Relaxed structures: Au(111) on Ta2C(0001) (anti-CdI2 structure)

The metal film is strained to fit the substrate, and the learned potential PET-MAD placed it. DFT then relaxed the substrate's upper half and the film's two nearest planes, with the rest of the film rigid.

The substrate's slab alone (24 C and 48 Ta atoms), relaxed in r2SCAN+rVV10:
72
Lattice="0 -10.7485 0 9.3085 -5.3742 0 0 0 27.8642" pbc="T T F"
Ta 6.207 -12.541 5.5
Ta 1.553 -9.854 5.5
Ta 4.656 -9.854 5.5
Ta 7.758 -9.854 5.5
Ta 0.001 -7.166 5.5
Ta 3.104 -7.166 5.5
Ta 6.207 -7.166 5.5
Ta 1.553 -4.479 5.5
Ta 4.656 -4.479 5.5
Ta 7.758 -4.479 5.5
Ta 0.001 -1.792 5.5
Ta 3.104 -1.792 5.5
C 7.758 -13.436 6.71
C 3.104 -10.749 6.71
C 6.206 -10.749 6.71
C 1.552 -8.062 6.71
C 4.655 -8.062 6.71
C 7.758 -8.062 6.71
C 0.001 -5.375 6.71
C 3.104 -5.375 6.71
C 6.206 -5.375 6.71
C 1.552 -2.688 6.71
C 4.655 -2.688 6.71
C 0.001 0 6.71
Ta 4.654 -11.644 7.956
Ta 7.757 -11.644 7.956
Ta 0 -8.957 7.956
Ta 3.103 -8.957 7.956
Ta 6.206 -8.957 7.956
Ta 1.551 -6.27 7.956
Ta 4.654 -6.27 7.956
Ta 7.757 -6.27 7.956
Ta 0 -3.583 7.956
Ta 3.103 -3.583 7.956
Ta 6.206 -3.583 7.956
Ta 1.551 -0.896 7.956
Ta 7.759 -15.226 10.431
Ta 3.104 -12.539 10.431
Ta 6.207 -12.539 10.431
Ta 1.553 -9.852 10.431
Ta 4.656 -9.852 10.431
Ta 7.759 -9.852 10.431
Ta 0.002 -7.165 10.431
Ta 3.104 -7.165 10.431
Ta 6.207 -7.165 10.431
Ta 1.553 -4.478 10.431
Ta 4.656 -4.478 10.431
Ta 0.002 -1.791 10.431
C 4.656 -13.435 11.673
C 7.758 -13.435 11.673
C 0.001 -10.748 11.673
C 3.104 -10.748 11.673
C 6.207 -10.748 11.673
C 1.553 -8.061 11.673
C 4.656 -8.061 11.673
C 7.758 -8.061 11.673
C 0.001 -5.374 11.673
C 3.104 -5.373 11.673
C 6.207 -5.373 11.673
C 1.553 -2.686 11.673
Ta 6.207 -14.331 12.885
Ta 1.553 -11.643 12.885
Ta 4.656 -11.643 12.885
Ta 7.758 -11.643 12.885
Ta 0.001 -8.956 12.885
Ta 3.104 -8.956 12.885
Ta 6.207 -8.956 12.885
Ta 1.553 -6.269 12.885
Ta 4.656 -6.269 12.885
Ta 7.758 -6.269 12.885
Ta 0.001 -3.582 12.885
Ta 3.104 -3.582 12.885

The strained film alone (52 Au atoms), relaxed in r2SCAN+rVV10:
52
Lattice="0 -10.7485 0 9.3085 -5.3742 0 0 0 27.8642" pbc="T T F"
Au 7.746 -14.181 15.292
Au 4.881 -13.354 15.292
Au 7.03 -11.287 15.292
Au 4.165 -10.46 15.292
Au 1.301 -9.633 15.292
Au 9.178 -9.22 15.292
Au 6.314 -8.393 15.292
Au 3.449 -7.566 15.292
Au 0.585 -6.739 15.292
Au 8.462 -6.326 15.292
Au 5.597 -5.499 15.292
Au 2.733 -4.672 15.292
Au 2.017 -1.779 15.292
Au 8.94 -15.419 17.587
Au 8.224 -12.525 17.587
Au 5.36 -11.699 17.587
Au 2.496 -10.872 17.587
Au 7.508 -9.632 17.587
Au 4.644 -8.805 17.587
Au 1.779 -7.978 17.587
Au 6.792 -6.738 17.587
Au 3.928 -5.911 17.587
Au 1.063 -5.084 17.587
Au 6.076 -3.844 17.587
Au 3.211 -3.017 17.587
Au 0.347 -2.19 17.587
Au 6.556 -12.935 19.854
Au 3.692 -12.109 19.854
Au 8.704 -10.868 19.854
Au 5.84 -10.042 19.854
Au 2.976 -9.215 19.854
Au 0.112 -8.388 19.854
Au 7.988 -7.975 19.854
Au 5.124 -7.148 19.854
Au 2.26 -6.321 19.854
Au 7.272 -5.081 19.854
Au 4.408 -4.254 19.854
Au 1.544 -3.427 19.854
Au 0.828 -0.533 19.854
Au 7.749 -14.176 22.221
Au 4.885 -13.349 22.221
Au 7.033 -11.282 22.221
Au 4.169 -10.455 22.221
Au 1.305 -9.628 22.221
Au 9.181 -9.215 22.221
Au 6.317 -8.388 22.221
Au 3.453 -7.561 22.221
Au 0.589 -6.734 22.221
Au 8.465 -6.321 22.221
Au 5.601 -5.494 22.221
Au 2.737 -4.667 22.221
Au 2.021 -1.774 22.221
